Relaxed crystal structures

Fe2AlS4 (R3m), relaxed in r2SCAN:
{"group": "R3m", "cell": {"a": 7.013, "c": 17.539}, "sites": [["Al", "3a", 0, 0, 0], ["Al", "3a", 0, 0, 0.6298], ["Fe", "3a", 0, 0, 0.3727], ["Fe", "9b", 0.5049, 0.4951, 0.4996], ["S", "3a", 0, 0, 0.2477], ["S", "3a", 0, 0, 0.7577], ["S", "9b", 0.1584, 0.8416, 0.0846], ["S", "9b", 0.8417, 0.1583, 0.9164]]}

ZrFeCo4Al2 (P4/mmm), relaxed in r2SCAN:
{"group": "P4/mmm", "cell": {"a": 4.138, "c": 5.879}, "sites": [["Fe", "1a", 0, 0, 0], ["Al", "1c", 0.5, 0.5, 0], ["Zr", "1d", 0.5, 0.5, 0.5], ["Al", "1b", 0, 0, 0.5], ["Co", "4i", 0, 0.5, 0.232]]}

ZrFeCo4Al2 (I41/amd), relaxed in r2SCAN:
{"group": "I4_1/amd", "origin": 1, "cell": {"a": 5.864, "c": 11.708}, "sites": [["Fe", "4a", 0, 0, 0], ["Zr", "4b", 0, 0, 0.5], ["Al", "8e", 0, 0, 0.2521], ["Co", "16f", 0.2319, 0.25, 0.125]]}

ZrFe3Co8Al4 (Pm-3m), relaxed in r2SCAN:
{"group": "Pm-3m", "cell": {"a": 5.76}, "sites": [["Zr", "1a", 0, 0, 0], ["Fe", "3c", 0, 0.5, 0.5], ["Al", "1b", 0.5, 0.5, 0.5], ["Al", "3d", 0.5, 0, 0], ["Co", "8g", 0.2569, 0.2569, 0.2569]]}

ZrFe2Co6Al3 (Immm), relaxed in r2SCAN:
{"group": "Immm", "cell": {"a": 4.09, "b": 12.266, "c": 5.813}, "sites": [["Zr", "2a", 0, 0, 0], ["Fe", "4g", 0, 0.3319, 0], ["Al", "2c", 0.5, 0.5, 0], ["Al", "4h", 0, 0.3315, 0.5], ["Co", "4j", 0.5, 0, 0.2671], ["Co", "8l", 0, 0.171, 0.2566]]}

ZrFe3Co8Al4 (I4/mmm), relaxed in r2SCAN:
{"group": "I4/mmm", "cell": {"a": 5.757, "c": 11.534}, "sites": [["Zr", "2a", 0, 0, 0], ["Fe", "2b", 0, 0, 0.5], ["Fe", "4d", 0, 0.5, 0.25], ["Al", "4c", 0, 0.5, 0], ["Al", "4e", 0, 0, 0.2487], ["Co", "16m", 0.2572, 0.2572, 0.1287]]}

Zr3FeCo8Al4 (Pm-3m), relaxed in r2SCAN:
{"group": "Pm-3m", "cell": {"a": 5.954}, "sites": [["Fe", "1a", 0, 0, 0], ["Zr", "3c", 0, 0.5, 0.5], ["Al", "1b", 0.5, 0.5, 0.5], ["Al", "3d", 0.5, 0, 0], ["Co", "8g", 0.2375, 0.2375, 0.2375]]}

ZrFe3Co8Al4 (P4/mmm), relaxed in r2SCAN:
{"group": "P4/mmm", "cell": {"a": 4.066, "c": 11.548}, "sites": [["Zr", "1a", 0, 0, 0], ["Al", "1c", 0.5, 0.5, 0], ["Fe", "2h", 0.5, 0.5, 0.2574], ["Al", "2g", 0, 0, 0.2616], ["Fe", "1b", 0, 0, 0.5], ["Al", "1d", 0.5, 0.5, 0.5], ["Co", "4i", 0, 0.5, 0.1387], ["Co", "4i", 0, 0.5, 0.3795]]}
